Relaxed surfaces of NbTaS6As2Cs8 (P1)

Miller indices refer to the conventional cell with roughly a = 9.0 Å, b = 9.1 Å, c = 8.0 Å, alpha = 101.5°, beta = 101.5°, gamma = 88.3°. A slab's termination, or an adsorbate's site, needn't be the most stable one. Unless it was free, the lattice is the bulk crystal's, which may come from another functional.

A (10-1) slab (4 As, 16 Cs, 2 Nb, 12 S and 2 Ta atoms), relaxed in r2SCAN+rVV10 with the first 16 atoms held:
36
Lattice="9.0633 0 0 1.3385 10.6941 0 0 0 28.0422" pbc="T T F"
S 2.152 1.674 11.431
S 0.948 5.176 11.624
Cs 10.119 9.593 11.569
S 7.603 2.311 12.322
As 4.305 8.107 12.751
Cs 3.887 4.25 12.858
Cs 4.927 0.191 13.004
Cs 7.242 5.945 13.386
Cs 1.195 0.517 14.656
Cs 1.902 6.739 14.753
As 8.558 9.19 15.213
Cs 7.047 2.292 15.608
S 1.34 3.669 15.646
Cs 5.217 8.44 16.186
S 4.88 4.885 16.281
S 3.97 1.228 16.567
Cs 2.317 0.407 8.249
Cs 2.863 4.82 8.457
As 8.908 2.935 8.697
Cs 8.511 6.65 8.85
S 2.909 8.049 9.146
Cs 5.697 2.13 9.568
S 6.455 9.321 9.83
S 5.603 5.645 10.189
Ta 4.814 7.799 10.447
Nb 9.4 3.04 11.035
Ta 3.223 3.371 16.946
Nb 9.105 9.282 17.553
S 1.931 7.99 17.934
S 8.373 0.74 18.101
Cs 8.81 5.228 18.32
S 7.302 8.604 18.874
Cs 2.177 0.019 19.346
As 2.764 3.54 19.285
Cs 4.532 6.449 19.453
Cs 5.654 1.34 19.772

A (11-2) slab (6 As, 24 Cs, 3 Nb, 18 S and 3 Ta atoms), relaxed in r2SCAN+rVV10 with the first 26 atoms held:
54
Lattice="12.5792 0 0 -0.0958 13.192 0 0 0 28.431" pbc="T T F"
Cs 6.714 4.398 12.039
Cs 8.449 10.986 11.967
Cs 12.141 12.463 12.578
S 8.662 1.165 12.667
S 0.914 2.735 12.688
Cs 3.013 5.908 12.657
As 6.484 7.793 12.699
As 1.705 9.37 12.685
S 5.256 2.228 13.963
S 9.902 8.929 14
Cs 12.132 6.473 14.112
Cs 2.986 12.934 14.123
Ta 7.078 0.902 14.358
S 8.906 5.378 14.386
Nb 8.124 7.545 14.413
S 6.262 11.909 14.392
Cs 10.92 2.565 15.025
Cs 4.274 9.125 15.152
Cs 2.205 3.055 15.743
Cs 0.373 9.659 15.815
Cs 5.896 4.532 16.354
S 2.322 6.427 16.443
Cs 9.251 11.169 16.434
As 8.039 1.44 16.461
S 7.153 7.996 16.464
As 0.143 13.054 16.475
Cs 1.848 5.511 8.096
Cs 0.77 12.078 8.1
As 0.373 2.318 8.912
S 2.15 8.92 8.898
S 3.774 3.614 10.182
S 11.395 10.129 10.168
Cs 5.828 0.994 10.543
Cs 9.369 7.503 10.506
Nb 1.972 2.194 10.649
Ta 0.641 8.766 10.615
S -0.039 6.556 10.746
S 2.61 13.177 10.716
Cs 4.471 10.244 10.881
Cs 10.709 3.622 11.115
Cs 9.328 5.548 17.884
Cs 5.772 12.225 17.938
S 12.386 4.061 18.039
S 2.754 10.688 18.067
S 3.437 1.193 18.18
Ta 0.825 6.133 18.232
S 11.733 7.72 18.184
Nb 1.705 12.758 18.279
Cs 4.526 7.904 18.828
Cs 10.68 1.305 18.98
As 1.973 6.286 20.304
S 0.593 12.891 20.294
Cs 1.918 2.876 20.738
Cs 0.578 9.503 20.696

A (10-1) slab (6 As, 24 Cs, 3 Nb, 18 S and 3 Ta atoms), relaxed in r2SCAN+rVV10 with the first 21 atoms held:
54
Lattice="9.0633 0 0 1.3385 10.6941 0 0 0 34.5082" pbc="T T F"
Cs 7.242 5.945 13.386
Cs 1.195 0.517 14.656
Cs 1.902 6.739 14.753
As 8.558 9.19 15.213
Cs 7.047 2.292 15.608
S 1.34 3.669 15.646
Cs 5.217 8.44 16.186
S 4.88 4.885 16.281
S 3.97 1.228 16.567
Ta 3.22 3.375 16.916
Nb 9.135 9.286 17.526
S 1.889 7.918 17.897
Cs 8.517 5.143 18.034
S 8.41 0.726 18.09
S 7.34 8.555 18.788
As 2.704 3.657 19.216
Cs 3.624 10.494 19.324
Cs 4.664 6.435 19.47
Cs 5.64 1.495 19.852
Cs 0.932 6.761 21.122
Cs 0.3 2.289 21.219
Cs 2.37 0.386 8.147
Cs 2.906 4.801 8.415
As 8.935 2.897 8.613
Cs 8.462 6.603 8.682
S 2.961 8.036 9.064
Cs 5.726 2.119 9.535
S 6.493 9.297 9.807
S 5.618 5.636 10.205
Ta 4.83 7.796 10.416
Nb 0.41 3.052 10.932
S 2.31 1.742 11.249
S 0.924 5.26 11.414
Cs 10.052 9.498 11.441
S 7.691 2.273 12.236
As 4.259 8.142 12.702
Cs 3.868 4.268 12.878
Cs 4.94 0.215 12.957
As 6.942 4.733 21.71
Cs 6.8 8.632 22.108
S 10.093 9.94 22.359
Cs 3.605 3.983 22.7
S 3.246 0.467 22.859
S 3.718 7.459 23.07
Ta 2.978 9.6 23.534
Nb 7.511 4.826 24.041
S 9.4 3.532 24.415
S 8.116 6.981 24.576
Cs 7.271 0.785 25.021
S 5.719 4.141 25.376
Cs 1.919 6.244 25.849
As 2.593 9.741 25.889
Cs 2.938 2.015 25.992
Cs 5.43 7.53 26.32
